Relaxed surfaces of CsLiGa2Se2Te2 (P21/m)

Miller indices refer to the conventional cell with roughly a = 8.0 Å, b = 8.0 Å, c = 14.9 Å, beta = 97.7°. A slab's termination, or an adsorbate's site, needn't be the most stable one. Unless it was free, the lattice is the bulk crystal's, which may come from another functional.

A (10-1) slab (16 Cs, 32 Ga, 16 Li, 32 Se and 32 Te atoms), relaxed in r2SCAN+rVV10 with the first 56 atoms held:
128
Lattice="15.6958 0 0 0 16.1229 0 0 0 31.9124" pbc="T T F"
Te 5.886 7.903 12.601
Te 13.734 7.903 12.601
Cs 1.962 7.414 12.802
Cs 9.81 7.414 12.802
Cs 5.886 11.67 13.333
Cs 13.734 11.67 13.333
Te 1.962 11.181 13.534
Te 9.81 11.181 13.534
Ga 3.965 3.828 14.283
Ga 7.807 3.828 14.283
Ga 11.813 3.828 14.283
Ga 15.655 3.828 14.283
Te 4.072 14.853 14.416
Te 7.7 14.853 14.416
Te 11.92 14.853 14.416
Te 15.548 14.853 14.416
Se 5.886 2.425 14.795
Se 13.734 2.425 14.795
Se 1.962 2.577 14.932
Se 9.81 2.577 14.932
Ga 1.962 13.45 14.873
Ga 9.81 13.45 14.873
Ga 5.886 7.054 15.096
Ga 13.734 7.054 15.096
Se 0.062 5.858 15.595
Se 3.862 5.858 15.595
Se 7.91 5.858 15.595
Se 11.71 5.858 15.595
Li 0.103 1.055 15.956
Li 3.821 1.055 15.956
Li 7.951 1.055 15.956
Li 11.669 1.055 15.956
Te 5.886 9.311 16.478
Te 13.734 9.311 16.478
Cs 1.962 8.893 16.605
Cs 9.81 8.893 16.605
Cs 5.886 13.151 17.296
Cs 13.734 13.151 17.296
Te 1.962 12.733 17.423
Te 9.81 12.733 17.423
Li 4.027 4.867 17.945
Li 7.745 4.867 17.945
Li 11.875 4.867 17.945
Li 15.592 4.867 17.945
Se 3.986 0.063 18.306
Se 7.786 0.063 18.306
Se 11.834 0.063 18.306
Se 15.634 0.063 18.306
Ga 1.962 14.99 18.805
Ga 9.81 14.99 18.805
Se 5.886 3.345 18.969
Se 13.734 3.345 18.969
Ga 5.886 8.594 19.028
Ga 13.734 8.594 19.028
Se 1.962 3.497 19.106
Se 9.81 3.497 19.106
Cs 1.963 5.888 8.684
Cs 9.809 5.888 8.684
Te 5.886 6.104 8.661
Te 13.734 6.104 8.663
Cs 5.886 9.857 9.205
Cs 13.734 9.857 9.206
Li 1.962 14.335 9.536
Li 9.81 14.335 9.536
Te 1.962 9.583 9.566
Te 9.81 9.583 9.566
Se 3.942 13.006 10.412
Se 7.83 13.006 10.412
Se 11.79 13.006 10.411
Se 15.677 13.006 10.411
Se 5.886 0.127 11.014
Se 13.734 0.127 11.014
Ga 1.962 11.66 10.97
Ga 9.81 11.66 10.97
Se 1.962 0.21 11.131
Se 9.81 0.21 11.131
Ga 5.886 5.675 11.144
Ga 13.734 5.675 11.145
Te 0.11 4.159 11.733
Te 3.815 4.159 11.733
Te 7.957 4.159 11.733
Te 11.662 4.159 11.733
Ga -0.002 14.947 11.783
Ga 3.925 14.947 11.783
Ga 7.847 14.947 11.783
Ga 11.773 14.947 11.783
Li 4.312 1.575 12.426
Li 7.46 1.575 12.426
Li 12.156 1.574 12.426
Li 15.311 1.574 12.426
Te 0.146 7.197 19.546
Te 3.778 7.197 19.546
Te 7.994 7.197 19.546
Te 11.626 7.197 19.546
Ga 3.927 2.073 19.607
Ga 7.845 2.073 19.607
Ga 11.775 2.073 19.607
Ga 15.693 2.073 19.607
Te 5.886 10.961 20.289
Te 13.734 10.961 20.289
Cs 1.962 10.362 20.679
Cs 9.81 10.362 20.679
Te 1.962 14.147 21.322
Te 9.81 14.147 21.322
Cs 5.886 14.682 21.364
Cs 13.734 14.682 21.364
Li 1.962 3.776 21.688
Li 9.81 3.776 21.688
Ga 1.962 0.465 22.021
Ga 9.81 0.465 22.021
Te 4.057 1.87 22.22
Te 7.715 1.87 22.22
Te 11.905 1.87 22.22
Te 15.563 1.87 22.22
Ga 3.983 6.816 22.199
Ga 7.789 6.816 22.199
Ga 11.831 6.816 22.199
Ga 15.637 6.816 22.199
Ga 5.886 9.598 22.508
Ga 13.734 9.598 22.508
Se 5.886 5.475 22.745
Se 13.734 5.475 22.745
Se 1.962 5.759 23.036
Se 9.81 5.759 23.036
Se 0.072 8.971 23.347
Se 3.852 8.971 23.347
Se 7.92 8.971 23.347
Se 11.7 8.971 23.347

A (11-1) slab (8 Cs, 16 Ga, 8 Li, 16 Se and 16 Te atoms), relaxed in r2SCAN+rVV10 with the first 28 atoms held:
64
Lattice="11.4311 0 0 -4.176 15.5727 0 0 0 29.5451" pbc="T T F"
Li 6.984 3.846 12.792
Ga 0.904 4.205 12.847
Te -2.115 14.811 12.867
Se 3.778 14.706 13.019
Te 8.105 8.748 13.056
Cs 2.357 8.308 13.204
Cs 6.555 12.308 13.638
Te 5.163 5.765 13.71
Te 0.884 11.813 13.724
Ga 6.466 0.836 13.88
Se -0.443 5.947 13.853
Li 0.585 1.249 14.138
Se 2.162 3.247 14.718
Ga -0.614 13.761 14.676
Se 7.958 2.532 14.827
Ga 6.558 7.591 14.869
Li 9.536 4.531 15.407
Ga 3.655 4.943 15.665
Se 6.387 15.405 15.692
Te 4.958 0.015 15.835
Te 5.061 9.539 15.821
Cs -0.61 9.044 15.907
Cs 3.588 13.044 16.341
Se 2.166 6.646 16.526
Te -2.161 12.604 16.489
Ga 9.216 1.574 16.698
Te 8.059 6.541 16.678
Li 3.137 1.933 16.753
Te -0.472 4.279 7.968
Se 8.707 1.346 9.339
Ga 0.592 5.808 9.608
Ga 9.719 3.307 10.062
Cs 5.63 7.589 10.233
Se 1.139 14.119 10.165
Li 6.601 0.822 10.289
Te -0.458 8.048 10.298
Cs -1.376 11.597 10.6
Se 8.216 5.025 11.019
Te 2.599 5.114 11.022
Te 4.029 11.141 10.975
Li 9.345 0.707 11.604
Ga -0.023 15.481 11.628
Se -0.161 2.372 11.809
Ga 2.528 12.907 11.937
Se 5.16 1.966 12.146
Ga 9.547 6.728 12.068
Se 4.961 3.814 17.399
Ga -3.602 14.625 17.477
Ga 3.417 8.445 17.608
Se 10.281 3.407 17.736
Li 0.775 5.072 17.941
Ga 5.968 5.871 17.917
Te 7.522 0.665 18.523
Se 1.905 0.754 18.527
Te 1.916 10.211 18.57
Cs 7.32 9.755 18.945
Te 6.402 13.304 19.247
Li 3.519 4.957 19.256
Cs 0.314 13.763 19.312
Se 4.806 7.233 19.381
Ga 0.402 2.473 19.483
Ga 5.353 15.544 19.937
Se 1.414 4.433 20.206
Te 10.593 1.5 21.577

A (110) slab (8 Cs, 16 Ga, 8 Li, 16 Se and 16 Te atoms), relaxed in r2SCAN+rVV10 with the first 30 atoms held:
64
Lattice="11.4311 0 0 1.8672 15.168 0 0 0 30.0904" pbc="T T F"
Se 8.21 2.198 12.378
Te 2.672 2.044 12.482
Cs 5.433 4.656 12.674
Te 11.104 5.149 12.774
Ga 5.429 9.498 13.244
Li 6.984 0.285 13.548
Ga 8.333 12.254 13.466
Ga 0.904 0.6 13.731
Li 2.452 12.544 13.857
Ga 9.628 3.316 13.963
Te 3.882 7.76 14.511
Cs 9.631 8.224 14.535
Se 12.43 10.66 14.789
Te 6.825 10.777 14.988
Se 9.825 13.489 14.966
Te 5.163 1.738 15.102
Se 4.029 14.195 15.125
Se 10.988 1.856 15.301
Cs 2.357 4.291 15.556
Te 8.105 4.755 15.579
Ga 2.36 9.199 16.128
Li 11.403 15.139 16.233
Ga 11.083 11.915 16.36
Li 5.004 12.23 16.542
Ga 3.655 0.261 16.624
Ga 6.558 3.017 16.846
Te 12.315 7.366 17.316
Cs 6.555 7.859 17.416
Te 9.316 10.471 17.609
Se 3.778 10.317 17.712
Te 9.99 8.656 8.737
Se 7.05 11.52 9.16
Te 11.092 2.368 9.285
Se 10.423 14.553 9.464
Cs 8.671 5.294 9.566
Li 8.403 13.469 10.174
Ga 8.44 9.8 10.314
Ga 9.644 0.819 10.913
Ga 5.907 12.209 11.03
Li 11.198 12.916 11.126
Ga 0.717 3.231 11.368
Cs 1.155 8.564 11.4
Te 6.878 8.069 11.64
Te 3.805 11.13 11.894
Se 9.768 10.996 12.022
Se 13.051 14.472 12.128
Se 6.975 13.91 12.316
Se 6.88 13.774 17.774
Se 12.235 13.211 17.963
Se 2.22 1.519 18.068
Te 8.183 1.385 18.196
Te 5.11 4.446 18.451
Cs 10.833 3.951 18.691
Ga 11.271 9.284 18.722
Li 2.657 14.767 18.964
Ga 6.081 0.306 19.06
Ga 2.343 11.697 19.177
Ga 3.548 2.715 19.776
Li 5.452 14.214 19.917
Cs 3.317 7.221 20.525
Se 3.432 13.13 20.627
Te 12.327 10.147 20.805
Se 4.938 0.995 20.93
Te 1.998 3.859 21.353

A (121) slab (16 Cs, 32 Ga, 16 Li, 32 Se and 32 Te atoms), relaxed in r2SCAN+rVV10 with the first 64 atoms held:
128
Lattice="17.9315 0 0 8.759 16.1614 0 0 0 32.0211" pbc="T T F"
Ga 16.361 7.815 13.028
Ga 20.777 15.916 12.956
Ga 12.619 6.946 13.105
Cs 9.8 12.675 13.324
Te 11.857 9.447 13.438
Te 16.082 10.375 13.403
Se 24.171 11.6 13.411
Se 19.737 3.489 13.517
Te 5.796 4.422 13.465
Se 20.198 10.743 13.494
Cs 7.917 1.114 13.588
Se 15.955 2.776 13.596
Li 18.918 5.907 13.607
Te 11.573 2.221 13.658
Li 23.207 13.937 13.785
Ga 5.151 6.959 13.868
Li 13.773 3.482 14.845
Ga 13.897 10.46 14.763
Cs 2.373 0.143 15.042
Li 18.062 11.512 15.023
Se 21.025 14.643 15.034
Te 25.407 15.199 14.972
Se 16.782 6.676 15.136
Se 17.243 13.931 15.113
Se 12.809 5.819 15.219
Te 20.898 7.044 15.227
Te 7.192 7.972 15.192
Te 13.252 12.998 15.165
Cs 9.249 4.744 15.306
Ga 6.429 10.473 15.525
Ga 20.619 9.604 15.603
Ga 16.203 1.503 15.674
Ga 14.68 6.861 16.347
Ga 19.024 14.921 16.418
Ga 15.282 14.052 16.496
Cs 3.703 3.62 16.715
Te 5.76 0.392 16.829
Te 9.985 1.319 16.794
Se 18.074 2.545 16.802
Se 14.101 1.688 16.885
Se 22.399 10.595 16.908
Te 8.458 11.528 16.856
Cs 10.579 8.22 16.979
Te 14.235 9.327 17.049
Se 18.617 9.882 16.987
Li 21.58 13.013 16.998
Li 17.11 4.881 17.176
Ga 7.813 14.065 17.259
Ga 7.8 1.404 18.153
Li 16.435 10.588 18.236
Li 11.965 2.456 18.414
Se 14.928 5.588 18.425
Te 19.31 6.143 18.363
Cs 5.035 7.249 18.433
Se 11.146 4.875 18.504
Se 19.444 13.782 18.527
Te 7.156 3.942 18.556
Se 15.471 12.925 18.61
Te 23.56 14.15 18.618
Te 9.854 15.078 18.583
Cs 11.911 11.85 18.697
Ga 18.264 1.418 18.916
Ga 14.522 0.549 18.993
Ga 18.865 8.609 19.065
Te 2.3 1.445 7.94
Cs 6.268 1.354 7.895
Te 16.977 14.518 8.402
Se 20.903 15.817 8.451
Ga 19.598 3.475 9.432
Ga 18.703 15.899 9.589
Ga 13.288 0.965 9.989
Te 13.554 3.456 9.988
Cs 7.106 5.309 10.017
Te 9.274 2.285 10.056
Se 17.383 3.356 10.126
Se 3.385 4.878 10.126
Li 21.821 14.125 10.143
Se 21.709 11.682 10.182
Ga 2.448 0.576 10.35
Ga 11.293 3.405 11.327
Li 16.356 5.338 11.372
Li 19.723 12.447 11.438
Te 4.825 8.127 11.536
Te 4.642 1.04 11.572
Se 18.143 7.136 11.628
Se 14.506 7.003 11.695
Cs 15.423 13.599 11.692
Te 9.207 16.006 11.702
Te 10.532 5.88 11.837
Cs 8.472 9.092 11.799
Se 18.97 14.85 11.802
Se 22.903 15.759 11.799
Ga 3.735 3.535 12.102
Ga 22.309 10.67 12.17
Ga 17.91 2.415 12.315
Li 20.029 8.487 12.289
Ga 12.973 5.949 19.706
Li 19.613 16.038 19.732
Ga 9.216 4.829 19.919
Ga 17.333 13.856 19.851
Te 2.419 2.484 20.184
Se 16.739 8.766 20.222
Se 20.672 9.675 20.219
Cs 13.238 15.433 20.222
Se 16.377 1.361 20.326
Te 12.504 8.519 20.319
Cs 6.288 10.926 20.33
Se 12.74 1.227 20.393
Te 8.31 7.323 20.449
Te 8.127 0.237 20.485
Li 14.527 3.026 20.649
Li 19.92 12.078 20.583
Ga 19.591 4.959 20.694
Ga 10.504 7.788 21.671
Se 17.933 12.843 21.839
Se 9.566 3.486 21.895
Se 13.5 5.007 21.895
Li 17.821 10.4 21.878
Cs 5.846 3.055 22.004
Te 17.329 4.908 22.033
Te 3.678 6.078 21.965
Ga 17.595 7.398 22.032
Ga 20.939 8.626 22.432
Ga 11.285 4.889 22.589
Se 18.74 8.708 23.57
Te 22.665 10.007 23.619
Te 10.651 6.919 24.081
Cs 6.683 7.01 24.126

A (11-2) slab (12 Cs, 24 Ga, 12 Li, 24 Se and 24 Te atoms), relaxed in r2SCAN+rVV10 with the first 64 atoms held:
96
Lattice="11.4311 0 0 1.2119 17.8905 0 0 0 34.5902" pbc="T T F"
Se 5.132 4.439 12.708
Li 6.984 6.454 12.713
Ga 0.904 6.813 12.655
Te 5.163 8.562 12.995
Se 10.988 8.779 13.075
Cs 3.588 16.298 13.252
Ga 6.558 10.657 13.534
Te 9.27 15.925 13.528
Te 5.061 12.804 13.838
Ga 6.536 0.171 13.867
Cs 10.821 12.359 14.073
Te 2.061 2.094 14.207
Se 7.954 2.041 14.384
Ga 6.466 3.927 14.677
Se 2.162 6.479 14.73
Li 0.585 4.399 14.796
Li 9.536 7.912 14.989
Se 7.958 5.832 15.055
Ga 3.655 8.384 15.108
Se 2.166 10.27 15.401
Te 8.059 10.217 15.578
Cs 11.942 17.842 15.713
Ga 3.585 12.139 15.919
Te 6.272 17.397 15.947
Ga 3.562 1.653 16.251
Te 2.062 14.276 16.257
Cs 7.745 13.903 16.533
Se 10.563 3.531 16.711
Te 4.958 3.748 16.79
Ga 9.216 5.498 17.13
Li 3.137 5.857 17.072
Se 4.989 7.872 17.078
Se 10.52 7.516 17.513
Li 0.94 9.532 17.518
Ga 6.292 9.89 17.46
Te 10.55 11.64 17.8
Se 4.945 11.857 17.88
Cs 7.764 1.485 18.057
Te 2.015 1.112 18.333
Ga 11.946 13.735 18.339
Te 10.449 15.881 18.643
Ga 0.492 3.249 18.672
Cs 4.778 15.437 18.878
Te 7.449 5.171 19.012
Se 1.911 5.119 19.189
Ga 11.854 7.004 19.482
Se 7.55 9.556 19.536
Li 5.973 7.476 19.601
Li 3.493 10.989 19.794
Se 1.915 8.909 19.86
Ga 9.043 11.461 19.913
Se 7.554 13.347 20.206
Te 2.016 13.294 20.384
Cs 4.687 3.029 20.518
Ga 8.973 15.217 20.724
Te 10.448 2.584 20.752
Ga 8.95 4.731 21.056
Te 7.45 17.354 21.063
Cs 1.702 16.98 21.338
Se 4.52 6.609 21.516
Te 10.346 6.826 21.595
Ga 3.173 8.575 21.935
Li 8.525 8.934 21.877
Se 10.377 10.949 21.883
Cs 8.095 7.873 7.393
Te 10.963 5.429 8
Ga 0.586 7.419 9.135
Te 10.948 9.745 9.052
Se 8.694 2.988 10.179
Ga 9.752 5.052 10.336
Te 2.595 7.091 10.639
Se 8.271 6.966 10.711
Ga 9.496 9.001 11.19
Li 6.604 2.775 11.309
Te 8.051 11.143 11.438
Cs 2.455 10.698 11.621
Se 5.199 0.582 11.793
Se 11.313 4.701 12.229
Li 9.363 3.065 12.537
Ga 4.098 2.351 12.778
Ga 11.411 13.037 21.812
Li 6.145 12.323 22.053
Se 4.196 10.687 22.361
Se 10.31 14.806 22.798
Cs 1.622 4.69 22.97
Te 7.458 4.245 23.152
Li 8.905 12.613 23.281
Ga 6.013 6.387 23.4
Se 7.237 8.422 23.88
Te 1.482 8.297 23.951
Ga 5.756 10.336 24.254
Se 6.815 12.4 24.411
Te 4.561 5.643 25.538
Ga 3.492 7.969 25.455
Te 4.545 9.959 26.59
Cs 7.414 7.515 27.197

A (11-2) slab (20 Cs, 40 Ga, 20 Li, 40 Se and 40 Te atoms), relaxed in r2SCAN+rVV10 with the first 64 atoms held:
160
Lattice="11.4311 0 0 1.2119 17.8905 0 0 0 44.2003" pbc="T T F"
Se 10.52 7.516 17.513
Li 0.94 9.532 17.518
Ga 6.292 9.89 17.46
Te 10.55 11.64 17.8
Se 4.945 11.857 17.88
Cs 7.764 1.485 18.057
Te 2.015 1.112 18.333
Ga 11.946 13.735 18.339
Te 10.449 15.881 18.643
Ga 0.492 3.249 18.672
Cs 4.778 15.437 18.878
Te 7.449 5.171 19.012
Se 1.911 5.119 19.189
Ga 11.854 7.004 19.482
Se 7.55 9.556 19.536
Li 5.973 7.476 19.601
Li 3.493 10.989 19.794
Se 1.915 8.909 19.86
Ga 9.043 11.461 19.913
Se 7.554 13.347 20.206
Te 2.016 13.294 20.384
Cs 4.687 3.029 20.518
Ga 8.973 15.217 20.724
Te 10.448 2.584 20.752
Ga 8.95 4.731 21.056
Te 7.45 17.354 21.063
Cs 1.702 16.98 21.338
Se 4.52 6.609 21.516
Te 10.346 6.826 21.595
Ga 3.173 8.575 21.935
Li 8.525 8.934 21.877
Se 10.377 10.949 21.883
Se 4.476 10.594 22.318
Li 6.328 12.609 22.324
Ga 11.68 12.968 22.265
Te 4.507 14.717 22.605
Se 10.333 14.934 22.685
Cs 1.72 4.563 22.862
Te 7.403 4.19 23.138
Ga 5.903 16.812 23.144
Te 3.194 1.069 23.448
Ga 5.88 6.327 23.477
Cs 8.954 0.624 23.683
Te 1.406 8.249 23.817
Se 7.299 8.196 23.994
Ga 5.81 10.082 24.287
Se 1.507 12.634 24.341
Li 11.361 10.554 24.406
Li 8.88 14.067 24.599
Se 7.303 11.987 24.665
Ga 3 14.539 24.718
Se 1.511 16.425 25.011
Te 7.404 16.372 25.189
Cs 10.075 6.107 25.323
Ga 1.718 0.404 25.529
Te 4.405 5.662 25.557
Te 0.195 2.541 25.868
Ga 2.907 7.809 25.862
Cs 5.878 2.168 26.143
Se 9.908 9.687 26.321
Te 4.303 9.904 26.4
Ga 8.561 11.653 26.74
Li 2.482 12.012 26.682
Se 4.334 14.027 26.688
Cs 7.804 7.878 7.727
Te 10.787 5.453 8.095
Ga 0.514 7.435 9.122
Te 10.841 9.743 9.068
Ga 9.786 5.083 10.526
Te 2.636 7.244 10.506
Se 8.907 2.949 10.611
Se 8.252 6.943 11.01
Ga 9.51 8.987 11.271
Te 8.047 11.14 11.405
Li 6.779 2.714 11.622
Cs 2.35 10.821 11.583
Se 5.23 0.658 11.888
Se 11.501 4.843 12.275
Ga 1.098 6.957 12.644
Se 5.274 4.453 12.802
Ga 4.09 2.431 12.886
Te 5.03 8.631 12.917
Li 9.336 3.583 13.017
Li 6.923 6.757 13.119
Se 11.068 8.839 13.119
Cs 3.958 16.266 13.051
Ga 6.512 10.675 13.45
Te 9.257 15.9 13.446
Te 5.02 12.814 13.815
Ga 6.6 0.002 13.896
Cs 10.709 12.44 14.016
Te 1.904 2.075 14.114
Se 7.9 1.974 14.499
Se 2.358 6.48 14.678
Li 0.64 4.577 14.839
Ga 6.508 3.901 14.852
Se 8.252 5.617 14.937
Li 9.614 7.988 15.031
Ga 3.701 8.447 15.124
Se 2.158 10.279 15.428
Te 8.003 10.208 15.523
Cs 11.833 17.718 15.606
Ga 3.591 12.145 15.905
Te 6.175 17.41 15.935
Ga 3.472 1.624 16.226
Te 2.066 14.285 16.249
Cs 7.734 13.944 16.46
Se 10.606 3.521 16.705
Te 4.834 3.754 16.821
Se 5.078 7.837 17.045
Li 3.128 6.006 17.123
Ga 9.264 5.477 17.173
Ga 5.589 16.066 27.028
Li 11.725 15.538 27.077
Se 9.775 13.706 27.155
Te 10.019 17.789 27.38
Se 3.036 0.131 27.495
Cs 7.12 7.599 27.74
Ga 10.17 2.029 27.974
Te 1.356 7.258 27.951
Te 8.678 4.133 28.265
Ga 11.262 9.398 28.295
Cs 3.02 3.825 28.594
Te 6.851 11.335 28.678
Se 1.264 11.265 28.772
Ga 11.152 13.096 29.076
Li 5.239 13.555 29.169
Se 6.601 15.927 29.263
Ga 8.346 17.643 29.348
Li 2.782 16.966 29.361
Se 1.065 15.063 29.522
Se 5.741 1.679 29.701
Te 0.306 1.578 30.086
Cs 4.144 9.104 30.185
Ga 7.041 3.651 30.305
Te 9.833 8.729 30.386
Te 5.596 5.644 30.755
Ga 8.341 10.869 30.751
Cs 10.895 5.277 31.149
Se 3.785 12.704 31.082
Li 7.93 14.786 31.081
Li 4.305 0.07 31.183
Ga 9.552 1.221 31.314
Te 9.823 12.913 31.283
Se 9.579 17.09 31.398
Ga 2.324 14.586 31.556
Se 3.352 16.7 31.925
Se 8.412 2.995 32.312
Li 6.863 0.939 32.578
Cs 1.072 10.722 32.617
Te 6.806 10.403 32.796
Ga 5.344 12.556 32.93
Se 6.601 14.601 33.19
Se 4.734 0.704 33.59
Te 12.217 14.299 33.694
Ga 5.067 16.46 33.674
Te 4.013 11.801 35.133
Ga 2.908 14.108 35.078
Te 4.066 16.09 36.106
Cs 7.049 13.666 36.474

A (11-3) slab (12 Cs, 24 Ga, 12 Li, 24 Se and 24 Te atoms), relaxed in r2SCAN+rVV10 with the first 36 atoms held:
96
Lattice="11.4311 0 0 -4.8312 21.5116 0 0 0 27.9946" pbc="T T F"
Cs 0.045 5.864 11.812
Li 2.808 21.316 11.806
Cs 1.167 11.574 12.186
Li 5.004 17.634 12.192
Ga 5.429 13.354 12.331
Ga -0.348 17.297 12.329
Se 0.956 19.351 12.251
Se 0.999 15.287 12.359
Te 6.825 15.516 12.388
Te 6.927 11.193 12.514
Te 2.717 8.221 13.514
Se 2.822 4.124 13.574
Li 10.191 1.734 13.699
Ga 4.31 2.22 13.71
Ga 4.24 6.062 13.661
Se 2.818 0.279 13.767
Te 8.715 4.112 13.759
Cs 8.4 7.918 13.866
Cs -1.8 13.593 14.129
Te -2.115 17.4 14.236
Se 3.782 21.232 14.228
Ga 2.36 15.45 14.334
Ga 2.29 19.291 14.285
Li -3.591 19.778 14.295
Se 3.778 17.388 14.42
Te 3.882 13.291 14.481
Te -0.327 10.318 15.48
Te -0.225 5.995 15.606
Se 5.6 6.225 15.635
Se 5.644 2.161 15.744
Ga 6.948 4.214 15.666
Ga 1.17 8.158 15.663
Li 1.596 3.878 15.803
Cs 5.433 9.937 15.808
Li 3.792 0.196 16.188
Cs 6.555 15.648 16.182
Cs 9.155 7.457 7.229
Te 0.217 11.305 7.151
Li -1.983 12.868 8.006
Se 7.533 15.022 8.187
Se 7.287 11.189 8.334
Te 1.532 7.244 8.533
Ga 0.31 9.418 8.699
Ga 6.191 13.232 8.831
Te 2.754 0.097 9.294
Se 8.862 0.144 9.502
Te 8.669 4.211 9.549
Cs 3.124 3.86 9.637
Se 4.335 17.736 9.798
Cs 4.418 9.463 9.874
Li -2.719 19.119 9.998
Te 3.986 13.345 10.07
Se -1.364 17.054 10.151
Ga 9.89 2.107 10.25
Ga 5.172 19.771 10.298
Ga -2.909 15.213 10.401
Ga 8.5 11.318 10.465
Se -1.501 13.237 10.545
Te -1.484 9.165 10.617
Li 2.158 17.386 10.945
Te 5.705 1.871 11.527
Te 5.702 6.247 11.472
Ga 1.706 0.278 11.551
Se 0.232 2.273 11.736
Ga 7.09 4.042 11.724
Se 6.955 19.69 11.835
Se -0.355 1.822 16.16
Ga -0.49 17.469 16.271
Se 6.368 19.239 16.259
Ga 4.894 21.234 16.444
Te 0.898 15.265 16.523
Te 0.895 19.641 16.467
Li 4.442 4.126 17.05
Se 8.101 8.275 17.449
Te 8.084 12.347 17.378
Ga -1.9 10.193 17.53
Ga 9.509 6.298 17.594
Ga 1.428 1.741 17.697
Ga -3.29 19.405 17.744
Se 7.963 4.457 17.843
Te 2.614 8.167 17.925
Li 9.318 2.393 17.997
Cs 2.181 12.049 18.121
Se 2.265 3.775 18.197
Te -2.069 17.301 18.446
Cs 3.476 17.651 18.358
Se -2.262 21.367 18.492
Te 3.846 21.415 18.7
Ga 0.409 8.279 19.163
Ga 6.29 12.093 19.296
Te 5.067 14.267 19.461
Se -0.687 10.323 19.661
Se -0.933 6.49 19.808
Li 8.583 8.643 19.988
Te 6.383 10.206 20.844
Cs -2.555 14.054 20.765
